Relaxed structures from a DFT study of the reaction Ta-O + H2 → Ta-H + H-O of one molecule with one Ta-O bond in amorphous Ta2O5

They can include metastable forms, forms that only their symmetry keeps from distorting, and reference structures, such as a clean host or a free molecule. Many lattices were held, and may come from another functional. Learned potentials proposed many of the starting structures, and made any amorphous part.

A cell of the film with the gas or its products, at a minimum along the reaction's path (2 H, 75 O and 30 Ta atoms), relaxed in r2SCAN+rVV10:
107
Lattice="11.6248 -0.4066 0.183 -0.3969 11.5827 -0.0749 0.1841 -0.0758 10.8159" pbc="T T T"
O 0.318 11.268 0.105
O 0.534 7.679 0.331
O 3.908 11.403 0.336
O 11.097 4.932 0.42
Ta 4.91 7.552 0.46
O 7.291 4.008 0.636
O 4.304 4.069 0.89
O 9.767 9.357 0.964
O 5.814 6.04 1.097
O 3.088 7.31 1.113
Ta 10.69 -0.286 1.212
O 1.62 3.922 1.17
Ta 10.317 7.654 1.239
O 11.261 1.575 1.376
O 3.256 1.922 1.429
H 7.033 10.987 1.356
O 9.427 3.628 1.582
Ta 11.418 3.392 1.728
O 2.178 9.921 1.676
O 9.043 6.423 2.026
O 5.21 8.568 2.039
Ta 1.657 8.151 2.092
Ta 3.461 0.028 2.211
H 8.673 1.399 2.186
O 5.985 2.495 2.234
O 7.062 10.933 2.329
Ta 7.734 3.092 2.5
Ta 4.263 3.214 2.724
O 11.374 7.948 2.768
O 9.769 11.152 2.918
O 1.515 6.301 2.962
O 4.402 10.751 3.133
O 2.017 0.425 3.393
O 7.687 4.704 3.411
O 7.511 8.309 3.377
Ta 5.956 9.603 3.399
O 11.524 3.66 3.533
O 4.232 1.536 3.734
Ta 8.043 6.562 3.841
Ta 8.638 0.387 3.905
O 2.55 3.387 3.86
O 4.888 4.593 3.852
O 1.898 8.79 3.992
O 7.93 2.129 4.161
Ta 1.472 5.009 4.255
O 7.025 10.808 4.756
Ta 2.72 1.4 5.016
O 6.542 6.412 5.031
O 9.46 6.54 5.022
O 5.458 8.935 5.106
O 2.953 5.707 5.223
O 9.863 0.609 5.275
O 0.997 2.066 5.51
Ta 4.854 5.654 5.548
Ta 1.266 9.574 5.54
O 0.215 5.498 5.586
O 2.236 11.244 5.714
O 11.277 10.362 6.041
O 8.585 9.227 6.228
O 11.395 7.937 6.324
O 3.942 2.045 6.411
Ta 6.695 9.491 6.525
Ta 11.179 0.834 6.665
O 5.16 4.342 6.737
Ta 10.454 6.04 6.678
O 7.055 2.33 6.82
O 2.376 8.765 6.78
O 9.107 4.749 7.006
O 4.486 7 6.953
O 10.179 2.31 7.259
Ta 10.154 9.245 7.363
O 7.076 11.049 7.47
O 4.93 9.744 7.627
Ta 5.352 2.563 7.655
O 9.54 7.358 7.817
O 6.899 7.996 7.789
O 10.072 -0.374 7.856
O 0.84 0.942 7.924
Ta 8.512 3.1 7.887
Ta 3.686 8.242 8.041
O 11.547 5.692 8.365
O 0.046 9.938 8.456
O 5.247 0.917 8.625
O 6.766 3.668 8.823
O 2.791 10.503 8.846
O 2.356 7.255 9.036
O 8.4 1.555 9.06
O 8.916 9.355 9.093
Ta 1.151 11.343 9.128
Ta 8.541 -0.278 9.156
O 4.454 3.408 9.334
Ta 8.009 7.612 9.271
O 9.487 3.861 9.478
Ta 4.732 10.83 9.484
O 1.973 4.531 9.615
Ta 0.999 6.119 9.666
O 4.964 6.17 9.662
O 2.362 1.546 9.84
O 7.637 5.746 9.817
O 4.452 8.796 9.853
O 6.553 10.801 10.067
Ta 5.874 4.68 10.337
O 9.735 6.801 10.37
Ta 2.973 3.08 10.61
O 6.913 8.168 10.637
O 9.559 0.006 10.818
Ta 9.144 4.909 10.91

A cell of the film with the gas or its products, at a minimum along the reaction's path (2 H, 75 O and 30 Ta atoms), relaxed in r2SCAN+rVV10:
107
Lattice="11.4141 -0.3485 -0.2164 -0.3485 11.3218 0.1298 -0.2164 0.1297 11.1286" pbc="T T T"
Ta 9.73 8.223 -0.083
O 3.319 2.274 -0.021
O 9.583 10.352 0.015
O 10.38 6.471 0.151
O 8.641 4.288 0.256
Ta 5.019 10.002 0.541
Ta 0.35 0.04 0.565
Ta 8.575 0.546 0.559
O 6.146 5.496 0.655
H 2.913 6.684 0.89
O 6.869 10.704 1.038
O -0.052 3.725 1.163
H 2.417 7.202 1.157
Ta 6.916 3.803 1.314
Ta 10.362 4.916 1.325
O 7.797 2.034 1.361
O 10.304 0.759 1.521
O 5.204 3.045 1.499
O 8.669 8.264 1.454
O 5.058 8.575 1.849
O 1.507 1.688 1.932
Ta 3.355 2.613 1.902
O 4.285 11.193 1.959
O 2.763 4.334 2.144
O 0.545 5.946 2.339
O 0.561 10.468 2.275
Ta -0.05 2.517 2.77
O 9.875 3.51 2.793
O 9.274 5.944 2.807
Ta 2.37 6.08 2.948
O 7.251 4.306 3.029
O 4.267 6.363 3.123
O 2.175 8.005 3.075
O 10.855 8.074 3.073
Ta 9.009 7.889 3.342
O 3.807 1.856 3.536
Ta 5.295 7.954 3.596
Ta 4.619 0.038 3.749
O 7.092 7.508 3.752
Ta 1.094 9.387 3.76
O 8.766 9.83 3.861
O 10.676 1.016 4.05
O 0.874 3.43 4.135
O 5.361 9.821 4.086
O 2.569 10.518 4.052
Ta 8.868 4.506 4.218
O 6.288 1.077 4.277
O 2.018 5.75 4.774
O 8.446 2.832 4.959
O 10.555 4.819 5.12
Ta 9.625 10.884 5.107
O -0.054 10.243 5.176
O 9.519 7.563 5.279
O 4.194 7.913 5.273
O 7.88 5.455 5.549
Ta 7.031 1.878 5.734
O 1.304 8.198 5.691
O 4.272 0.062 5.823
Ta 0.808 4.33 5.868
O 8.628 0.527 6.055
O 5.682 3.138 6.135
O 2.501 3.25 6.206
Ta 2.922 6.975 6.22
O 4.122 5.422 6.296
Ta -0.298 8.835 6.741
O 9.8 9.852 6.781
Ta 8.626 6.599 6.856
Ta 4.08 3.676 7.007
O 7.379 7.888 7.136
O -0.055 3.338 7.165
O 1.505 5.656 7.211
O 6.526 0.688 7.281
O 10.381 7.029 7.541
O 8.012 2.623 7.733
Ta 4.407 11.217 7.662
O 5.21 9.509 7.884
O 3.121 7.369 8.036
Ta 8.536 0.666 8.103
O 4.266 1.811 8.129
O 10.338 0.941 8.199
O 0.739 9.416 8.158
O 8.235 5.325 8.301
O 1.767 1.931 8.674
O 3.876 4.529 8.725
O 2.773 10.727 8.68
Ta 6.616 8.642 8.848
O 7.678 10.288 8.76
Ta 0.126 2.82 9.065
O 5.877 6.775 9.07
Ta 2.124 5.994 9.173
Ta 8.192 3.754 9.296
O 10.011 3.523 9.47
O 1.106 4.466 9.558
Ta 3.182 1.204 9.711
O 8.399 8.013 9.66
O 1.266 7.488 9.915
Ta 1.646 9.436 9.87
O 8.185 1.448 9.951
O 6.303 3.813 9.962
Ta 5.171 5.434 10.08
O 4.862 0.245 10.206
O 5.911 9.028 10.518
O 3.418 5.98 10.608
O 0.015 1.736 10.654
O 1.54 11.286 10.8
O 3.212 9.233 10.89
O -0.074 9.548 10.923

A cell of the film after the reaction (2 H, 75 O and 30 Ta atoms), relaxed in r2SCAN+rVV10:
107
Lattice="11.4141 -0.3485 -0.2164 -0.3485 11.3218 0.1298 -0.2164 0.1297 11.1286" pbc="T T T"
O 3.314 2.301 -0.032
O 9.567 10.362 0.011
O 10.376 6.479 0.146
O 8.584 4.342 0.256
Ta 8.566 0.525 0.511
Ta 4.987 10.011 0.529
Ta 0.346 0.073 0.57
O 5.928 5.412 0.742
O 6.843 10.723 1.036
O -0.102 3.749 1.131
H 2.739 6.777 1.236
O 7.824 2.041 1.317
Ta 6.851 3.736 1.294
Ta 10.236 4.894 1.257
O 8.667 8.276 1.436
O 10.285 0.77 1.503
O 5.193 2.906 1.565
O 1.459 1.682 1.888
Ta 3.312 2.569 1.903
O 5.033 8.59 1.859
O 4.249 11.197 1.964
O 2.788 4.308 2.124
H 4.838 5.934 2.278
O 0.568 10.456 2.26
O 0.447 5.941 2.351
Ta -0.093 2.544 2.753
O 9.829 3.51 2.767
O 9.225 5.954 2.775
Ta 2.223 6.075 2.759
O 7.229 4.292 2.988
O 4.393 6.278 3.086
O 2.199 7.989 3.132
O 10.859 8.059 3.061
Ta 9.019 7.903 3.324
O 3.724 1.839 3.57
Ta 5.318 8.05 3.62
Ta 4.588 0.07 3.746
O 7.091 7.551 3.748
Ta 1.105 9.367 3.754
O 8.766 9.848 3.817
O 10.658 1.054 4.036
O 0.868 3.464 4.079
O 5.41 9.88 4.106
O 2.569 10.508 4.06
O 6.25 1.13 4.241
Ta 8.841 4.525 4.199
O 2.054 5.777 4.78
O 8.418 2.856 4.95
O 10.537 4.83 5.072
Ta 9.616 10.9 5.07
O 4.175 7.881 5.203
O -0.075 10.26 5.153
O 9.497 7.588 5.265
O 7.857 5.485 5.518
Ta 7.007 1.889 5.712
O 1.28 8.233 5.694
O 4.271 0.048 5.818
Ta 0.826 4.387 5.816
O 8.6 0.536 6.01
O 5.664 3.148 6.132
O 2.491 3.284 6.182
Ta 2.886 6.961 6.173
O 4.134 5.443 6.349
Ta -0.314 8.876 6.738
Ta 8.61 6.616 6.837
O 9.768 9.888 6.757
Ta 4.066 3.688 7.007
O -0.04 3.406 7.149
O 7.35 7.886 7.138
O 1.467 5.693 7.201
O 6.518 0.684 7.259
O 10.357 7.062 7.528
O 7.984 2.625 7.698
Ta 4.399 11.216 7.66
O 5.199 9.507 7.902
O 3.064 7.394 8.009
Ta 8.529 0.652 8.059
O 10.318 0.99 8.149
O 4.261 1.805 8.115
O 0.703 9.483 8.154
O 8.208 5.317 8.262
O 1.754 1.969 8.667
O 7.682 10.278 8.742
O 2.761 10.748 8.674
O 3.881 4.479 8.753
Ta 6.609 8.641 8.861
Ta 0.112 2.871 9.037
O 5.891 6.768 9.123
Ta 8.144 3.742 9.248
Ta 2.06 6.076 9.164
O 9.954 3.517 9.48
O 1.067 4.509 9.545
Ta 3.164 1.23 9.696
O 8.4 8.019 9.655
O 8.15 1.429 9.904
O 1.174 7.543 9.891
Ta 1.628 9.466 9.865
O 6.296 3.817 10.019
Ta 5.098 5.434 10.076
O 4.845 0.262 10.215
O 3.384 6.086 10.534
O 5.91 9.045 10.53
O -0.011 1.735 10.609
O 1.544 11.313 10.802
O 3.204 9.244 10.863
O -0.089 9.591 10.912
Ta 9.521 8.368 11.035

A cell of the film with the gas or its products, at a minimum along the reaction's path (2 H, 75 O and 30 Ta atoms), relaxed in r2SCAN+rVV10:
107
Lattice="10.9757 0.3254 0.1783 0.3258 10.6961 0.3065 0.1779 0.3026 11.4036" pbc="T T T"
Ta 8.63 6.444 0.33
O 1.556 10.541 0.344
O 10.564 2.448 0.409
O 1.121 4.468 0.407
O 7.251 2.172 0.599
Ta 4.29 6.024 0.743
O 10.385 6.884 1.139
O 6.631 10.245 1.326
O 3.403 4.557 1.372
O 2.334 7.07 1.402
O 7.533 7.624 1.44
Ta 0.428 0.728 1.528
O 9.378 0.737 1.605
O 4.738 1.646 1.684
O 7.969 5.139 1.737
O 1.704 2.051 1.776
Ta 5.999 8.623 1.916
O 4.07 9.083 2.117
Ta 1.796 3.889 2.219
O 5.091 6.563 2.491
Ta 2.476 8.358 2.845
O 1.534 9.95 2.85
O 11.036 4.832 2.961
Ta 8.693 1.036 3.439
O 6.83 1.141 3.418
O 3.367 3.129 3.381
Ta 5.12 2.081 3.494
O 8.741 3.008 3.469
O 6.131 3.678 3.46
Ta 7.854 4.619 3.476
O 0.756 7.431 3.511
O 10.765 1.393 3.589
O 2.143 5.161 3.759
O 6.126 8.657 3.85
Ta 0.245 5.832 4.215
O 9.208 5.943 4.24
O 9.094 9.856 4.232
O 3.372 7.75 4.36
O 4.731 0.279 4.613
Ta 4.981 6.644 4.569
O 1.249 2.75 4.678
O 6.841 5.949 4.691
Ta 2.778 3.812 5.194
Ta 0.281 1.152 5.337
O 4.397 2.521 5.335
O 9.14 1.118 5.389
O 4.142 5.228 5.399
Ta 6.103 9.397 5.678
O 2.097 0.615 5.867
O 1.05 5.122 5.918
O 10.298 7.186 6.027
O 7.924 8.324 5.982
O 8.539 4.339 6.078
Ta 8.385 6.357 6.123
O 5.332 7.688 6.08
Ta 9.386 9.859 6.141
O 11.231 10.181 6.119
Ta 3.852 0.949 6.425
O 7.362 10.659 6.457
O 10.646 2.544 6.902
O 2.883 3.105 7.042
O 4.855 9.894 7.112
O 6.928 6.161 7.378
O 8.181 2.149 7.562
Ta 0.342 6.112 7.56
O 2.309 6.59 7.585
O 5.354 1.687 7.68
Ta 9.313 3.705 7.764
O 9.394 5.828 7.802
Ta 7.01 0.817 8.039
O 9.134 10.266 8.143
O 10.892 8.238 8.238
H 7.968 8.207 8.334
O 3.147 0.967 8.354
O 11.182 4.511 8.461
O 4.729 4.631 8.452
H 8.448 7.71 8.587
O 0.719 10.584 8.848
Ta 3.473 2.881 8.917
O 7.674 4.134 8.936
Ta 3.476 6.06 8.89
O 5.033 7.233 8.969
O 6.657 9.723 9.038
Ta 6.516 5.521 9.1
O 2.503 4.441 9.507
O 3.264 9.289 9.533
O 9.803 2.882 9.628
Ta 10.285 9.492 9.573
O 0.675 6.084 9.687
O 1.794 2.218 9.832
O 7.212 1.289 9.921
Ta 5.125 9.109 9.868
Ta 2.165 10.833 9.895
O 4.719 2.622 10.332
Ta 0.357 3.922 10.251
O 7.56 6.528 10.305
O 9.313 8.283 10.587
O 0.898 8.637 10.589
O 3.119 6.697 10.663
O 5.454 5.38 10.942
O 5.045 10.736 10.886
O 9.779 10.908 10.853
O 9.76 5.14 10.984
Ta 9.021 1.905 11.115
Ta 1.148 6.956 11.349
Ta 5.797 1.472 11.44
O 5.367 8.148 11.543

A cell of the film with the gas or its products, at a minimum along the reaction's path (2 H, 75 O and 30 Ta atoms), relaxed in r2SCAN+rVV10:
107
Lattice="10.9757 0.3254 0.1783 0.3258 10.6961 0.3065 0.1779 0.3026 11.4036" pbc="T T T"
O 10.566 2.416 0.393
O 1.113 4.436 0.397
Ta 8.603 6.364 0.419
O 1.562 10.562 0.384
O 7.246 2.169 0.592
Ta 4.264 5.991 0.718
O 10.355 6.839 1.173
O 3.421 4.472 1.294
O 6.621 10.227 1.3
O 2.329 6.927 1.423
O 7.473 7.575 1.446
Ta 0.393 0.709 1.579
O 9.362 0.772 1.679
O 4.761 1.621 1.702
O 1.667 2.039 1.831
O 8.022 5.102 1.876
Ta 5.935 8.613 1.853
O 3.988 9.041 1.987
Ta 1.825 3.872 2.224
O 5.041 6.519 2.458
Ta 2.438 8.323 2.801
O 1.503 9.926 2.861
O 11.05 4.795 2.968
O 3.384 3.132 3.374
O 0.719 7.411 3.412
O 6.823 1.033 3.521
Ta 5.124 2.05 3.518
O 6.16 3.61 3.525
Ta 8.7 0.962 3.558
O 8.739 2.938 3.621
Ta 7.886 4.572 3.635
O 10.776 1.36 3.667
O 2.14 5.14 3.766
O 5.923 8.669 3.763
Ta 0.237 5.839 4.195
O 9.282 9.765 4.229
O 9.234 5.947 4.292
O 3.318 7.737 4.311
Ta 4.954 6.627 4.532
O 4.681 0.257 4.636
O 6.79 5.939 4.704
O 1.293 2.665 4.769
Ta 2.748 3.788 5.2
O 4.352 2.486 5.34
Ta 0.231 1.041 5.407
O 4.129 5.229 5.392
O 7.765 8.265 5.415
O 9.14 0.955 5.474
Ta 6.06 9.38 5.618
O 0.982 5.154 5.914
O 2.068 0.541 5.957
O 10.342 7.379 5.954
O 5.241 7.721 6.046
O 8.461 4.417 6.071
Ta 8.368 6.557 6.138
Ta 9.427 9.552 6.132
O 11.246 10.096 6.227
Ta 3.814 0.929 6.454
O 7.434 10.417 6.559
O 10.588 2.552 6.88
O 2.877 3.118 7.061
O 4.913 9.928 7.182
H 8.756 8.151 7.295
O 6.974 6.385 7.44
O 8.155 2.135 7.521
Ta 0.332 6.154 7.58
O 2.307 6.602 7.568
O 5.339 1.761 7.683
Ta 9.277 3.747 7.7
O 9.438 5.875 7.741
Ta 6.956 0.865 8.025
O 10.926 8.264 8.319
O 9.086 10.158 8.345
O 3.176 0.997 8.389
O 4.756 4.658 8.428
O 11.148 4.504 8.453
H 8.397 9.456 8.503
Ta 3.503 2.918 8.913
O 7.661 4.188 8.855
Ta 3.482 6.072 8.861
O 5.026 7.257 8.944
O 0.726 10.605 8.961
Ta 6.532 5.595 9.097
O 6.732 9.687 9.071
O 2.511 4.463 9.479
O 3.255 9.313 9.544
O 9.757 2.874 9.613
O 0.646 6.054 9.694
Ta 5.131 9.116 9.824
Ta 10.422 9.424 9.793
O 7.212 1.298 9.897
O 1.811 2.252 9.85
Ta 2.209 10.881 9.95
Ta 0.323 3.882 10.219
O 4.73 2.643 10.349
O 7.592 6.529 10.325
O 3.105 6.692 10.636
O 9.32 8.226 10.632
O 0.952 8.573 10.734
O 5.054 10.751 10.844
O 5.461 5.396 10.899
O 9.737 5.09 11.022
O 9.774 10.874 10.953
Ta 9.023 1.904 11.126
Ta 5.8 1.472 11.44
Ta 1.142 6.811 11.409
O 5.349 8.128 11.481

A cell of the film after the reaction (2 H, 75 O and 30 Ta atoms), relaxed in r2SCAN+rVV10:
107
Lattice="10.9757 0.3254 0.1783 0.3258 10.6961 0.3065 0.1779 0.3026 11.4036" pbc="T T T"
O 10.563 2.402 0.384
O 1.105 4.44 0.388
Ta 8.59 6.336 0.429
O 1.565 10.528 0.397
O 7.25 2.161 0.606
Ta 4.246 6.018 0.711
O 10.34 6.837 1.168
O 3.41 4.502 1.315
O 6.615 10.226 1.301
O 2.308 6.96 1.407
O 7.479 7.573 1.454
Ta 0.398 0.71 1.57
O 9.369 0.743 1.661
O 4.762 1.621 1.7
O 1.667 2.048 1.81
O 8.009 5.09 1.884
Ta 5.943 8.609 1.863
O 3.996 9.038 1.996
Ta 1.817 3.878 2.219
O 5.04 6.527 2.454
Ta 2.437 8.336 2.806
O 1.523 9.945 2.886
O 11.045 4.81 2.959
O 3.368 3.11 3.381
O 0.719 7.418 3.423
Ta 8.701 0.935 3.541
O 6.82 1.026 3.515
Ta 5.131 2.035 3.518
O 6.149 3.607 3.531
O 10.77 1.376 3.641
O 8.727 2.927 3.603
Ta 7.881 4.555 3.643
O 2.134 5.134 3.771
O 5.938 8.66 3.78
O 9.258 9.756 4.239
O 9.23 5.945 4.291
O 3.319 7.733 4.31
Ta 11.208 6.168 4.372
Ta 4.955 6.631 4.53
O 6.79 5.934 4.718
O 1.256 2.701 4.783
O 5.027 10.937 4.969
Ta 2.763 3.779 5.195
O 4.365 2.479 5.341
O 9.148 0.973 5.447
Ta 0.243 1.054 5.383
O 4.122 5.228 5.385
O 7.771 8.258 5.462
Ta 6.075 9.365 5.644
O 2.092 0.559 5.922
O 0.969 5.171 5.918
O 10.313 7.392 5.967
O 8.474 4.408 6.058
Ta 8.372 6.544 6.135
O 5.233 7.715 6.055
Ta 9.445 9.569 6.165
O 11.278 10.119 6.195
Ta 3.827 0.924 6.464
O 7.459 10.408 6.582
O 10.572 2.462 6.94
O 2.889 3.108 7.057
O 4.944 9.922 7.226
O 6.98 6.383 7.444
H 8.766 8.321 7.385
O 8.1 2.169 7.512
Ta 0.325 6.149 7.58
O 2.304 6.602 7.574
O 5.346 1.734 7.699
Ta 9.257 3.735 7.703
O 9.428 5.879 7.739
H 9.585 0.615 7.859
Ta 6.956 0.818 8.028
O 9.358 10.502 8.227
O 10.926 8.271 8.293
O 3.162 0.994 8.386
O 11.132 4.49 8.445
O 4.754 4.656 8.423
Ta 3.494 2.911 8.92
O 7.673 4.199 8.865
Ta 3.482 6.073 8.862
O 5.032 7.258 8.94
O 0.749 10.58 8.981
Ta 6.52 5.592 9.095
O 6.807 9.696 9.115
O 2.501 4.463 9.468
O 9.75 2.849 9.608
O 3.281 9.303 9.562
O 0.626 6.047 9.684
Ta 5.175 9.122 9.805
Ta 10.348 9.392 9.758
O 7.222 1.313 9.901
O 1.814 2.247 9.865
Ta 2.224 10.857 9.963
Ta 0.32 3.871 10.214
O 4.727 2.648 10.35
O 7.558 6.498 10.358
O 3.083 6.703 10.628
O 9.282 8.184 10.6
O 0.888 8.567 10.698
O 5.067 10.758 10.828
O 5.414 5.403 10.886
O 9.745 10.85 10.931
O 9.73 5.072 11.023
Ta 9.014 1.882 11.126
Ta 5.803 1.473 11.435
Ta 1.122 6.821 11.395
O 5.358 8.139 11.475

A cell of the film with the gas or its products, at a minimum along the reaction's path (2 H, 75 O and 30 Ta atoms), relaxed in r2SCAN+rVV10:
107
Lattice="11.6248 -0.4066 0.183 -0.3969 11.5827 -0.0749 0.1841 -0.0758 10.8159" pbc="T T T"
O 0.353 11.263 0.11
O 4.289 -0.152 0.37
O 11.112 4.907 0.43
O 0.527 7.68 0.358
Ta 4.944 7.588 0.506
O 7.287 4.01 0.589
O 4.327 4.056 0.87
O 9.746 9.32 0.928
O 5.815 6.023 1.06
O 3.099 7.332 1.109
Ta 10.74 -0.361 1.226
O 1.592 3.835 1.178
Ta 10.307 7.632 1.279
O 3.283 1.929 1.427
O 9.422 3.564 1.467
O 11.227 1.503 1.554
O 2.232 9.929 1.683
Ta 11.4 3.346 1.764
O 9.047 6.378 2.062
Ta 1.673 8.17 2.09
O 5.257 8.502 2.12
Ta 3.511 0.045 2.19
O 5.979 2.527 2.337
Ta 7.686 3.248 2.386
O 7.271 10.813 2.432
O -0.245 8.414 2.587
Ta 4.226 3.249 2.739
O 1.49 6.314 2.914
O 9.942 10.965 2.986
O 4.511 10.817 3.062
O 8.521 1.821 3.319
O 2.055 0.403 3.379
Ta 6.054 9.672 3.37
O 11.502 3.726 3.54
O 7.692 4.656 3.521
O 7.618 8.317 3.451
O 4.215 1.572 3.744
O 4.875 4.66 3.812
Ta 8.775 0.064 3.911
O 2.536 3.437 3.869
Ta 8.089 6.581 3.889
O 1.906 8.77 3.998
Ta 1.485 5.064 4.248
O 7.002 10.819 4.907
Ta 2.709 1.351 5.014
O 2.971 5.832 5.147
O 6.584 6.4 5.062
O 9.505 6.562 5.054
O 5.516 8.928 5.093
O 9.832 0.489 5.398
O 0.974 1.998 5.456
Ta 4.862 5.702 5.527
O 0.239 5.533 5.59
Ta 1.286 9.535 5.562
O 2.264 11.206 5.709
O 11.305 10.333 6.074
O 8.619 9.221 6.26
O 3.951 2.005 6.402
O 11.424 7.917 6.371
Ta 6.698 9.498 6.532
Ta 11.187 0.811 6.694
O 7.062 2.349 6.738
O 5.1 4.334 6.677
Ta 10.479 6.03 6.721
O 2.421 8.742 6.787
O 9.118 4.739 6.983
O 4.505 6.989 6.977
H 1.706 3.754 7.109
H 2.316 4.183 7.13
O 10.203 2.315 7.25
Ta 10.17 9.241 7.39
O 7.126 11.03 7.522
Ta 5.352 2.567 7.613
O 4.956 9.74 7.633
Ta 8.509 3.08 7.843
O 6.917 7.975 7.803
O 10.133 -0.376 7.938
O 0.923 0.923 7.894
O 9.566 7.348 7.854
Ta 3.714 8.233 8.076
O -0.059 6.062 8.208
O 0.082 9.919 8.49
O 5.281 0.935 8.604
O 6.769 3.691 8.763
O 2.823 10.491 8.819
O 8.396 1.565 9.047
O 2.345 7.291 9.056
O 8.931 9.354 9.118
Ta 1.189 11.325 9.116
Ta 8.564 -0.273 9.212
O 4.452 3.42 9.294
Ta 8.018 7.621 9.275
O 9.51 3.859 9.421
Ta 4.77 10.846 9.469
O 4.952 6.205 9.637
O 2.026 4.587 9.693
Ta 1.009 6.139 9.704
O 2.366 1.551 9.845
O 7.652 5.743 9.802
O 4.479 8.811 9.879
O 6.564 10.802 10.068
Ta 5.851 4.716 10.272
O 9.766 6.781 10.385
Ta 2.992 3.076 10.613
O 6.93 8.162 10.658
O 9.633 0.052 10.847
Ta 9.188 4.899 10.845

A cell of the film with the gas or its products, at a minimum along the reaction's path (2 H, 75 O and 30 Ta atoms), relaxed in r2SCAN+rVV10:
107
Lattice="11.6248 -0.4066 0.183 -0.3969 11.5827 -0.0749 0.1841 -0.0758 10.8159" pbc="T T T"
O 0.285 11.236 0.112
O 0.489 7.64 0.315
O 3.815 11.412 0.277
O 11.094 4.841 0.393
Ta 4.922 7.565 0.484
O 7.29 3.984 0.635
O 9.653 9.321 0.812
O 4.204 4.168 1.082
O 5.823 6.039 1.125
O 3.095 7.325 1.15
Ta 10.652 -0.378 1.174
O 1.526 3.818 1.201
Ta 10.268 7.658 1.199
O 3.251 1.917 1.448
O 11.152 1.483 1.549
O 9.392 3.603 1.521
O 2.162 9.915 1.624
Ta 11.348 3.314 1.79
O 9.028 6.427 2.042
Ta 1.614 8.168 2.041
O 5.308 8.535 2.039
Ta 3.437 0.021 2.181
O 5.976 2.538 2.35
O 7.185 10.941 2.405
Ta 7.673 3.276 2.46
O 11.32 8.101 2.683
Ta 4.205 3.206 2.79
O 1.296 6.304 2.821
O 9.856 10.917 2.925
O 4.429 10.759 3.03
Ta 6.034 9.723 3.321
O 1.985 0.326 3.395
O 8.519 1.872 3.397
O 7.647 8.421 3.413
O 7.659 4.729 3.54
O 11.47 3.664 3.582
O 4.146 1.474 3.672
O 2.523 3.498 3.839
Ta 8.084 6.662 3.815
Ta 8.756 0.08 3.912
O 1.849 8.736 3.943
O 4.957 4.382 4.145
Ta 1.427 5.09 4.177
O 3.004 5.963 4.896
O 6.44 6.564 4.857
O 7.005 10.813 4.888
Ta 2.709 1.269 5.034
O 9.447 6.56 5.034
O 5.452 8.992 5.046
O 9.895 0.493 5.331
Ta 4.825 5.801 5.422
O 1.026 2.009 5.537
Ta 1.203 9.528 5.492
O 0.276 5.563 5.592
O 2.257 11.148 5.74
O 11.279 10.343 6.066
O 4.078 1.914 6.217
O 8.569 9.196 6.225
O 11.349 7.923 6.306
Ta 6.641 9.466 6.503
Ta 11.155 0.866 6.708
O 6.926 2.544 6.659
Ta 10.448 6.018 6.702
O 2.272 8.706 6.756
O 5.239 4.662 6.932
O 4.379 7.026 6.948
O 9.085 4.755 6.969
O 10.108 2.318 7.208
Ta 10.115 9.248 7.348
O 7.05 11.005 7.472
O 4.912 9.701 7.623
Ta 5.14 2.565 7.728
H 5.102 5.234 7.722
O 6.878 7.894 7.725
Ta 8.348 3.094 7.768
H 3.567 3.357 7.772
O 9.554 7.336 7.83
O 10.068 -0.373 7.882
O 0.851 0.904 7.937
Ta 3.581 8.28 8.046
O 11.546 5.622 8.366
O -0.011 9.904 8.504
O 5.112 0.872 8.567
O 6.701 3.687 8.809
O 2.745 10.393 8.797
O 8.272 1.544 8.935
O 8.838 9.338 9.045
O 2.325 7.234 9.065
Ta 1.127 11.284 9.118
Ta 8.498 -0.274 9.154
Ta 7.976 7.571 9.214
O 9.444 3.802 9.403
Ta 4.706 10.802 9.469
O 4.612 3.194 9.693
O 2.038 4.529 9.672
Ta 0.985 6.068 9.683
O 4.947 6.078 9.659
O 7.626 5.716 9.827
O 2.3 1.509 9.887
O 4.412 8.77 9.864
O 6.501 10.804 10.034
O 9.75 6.742 10.339
Ta 5.855 4.643 10.421
O 6.876 8.142 10.57
Ta 2.933 3.022 10.675
O 9.578 0.081 10.771
Ta 9.181 4.854 10.809
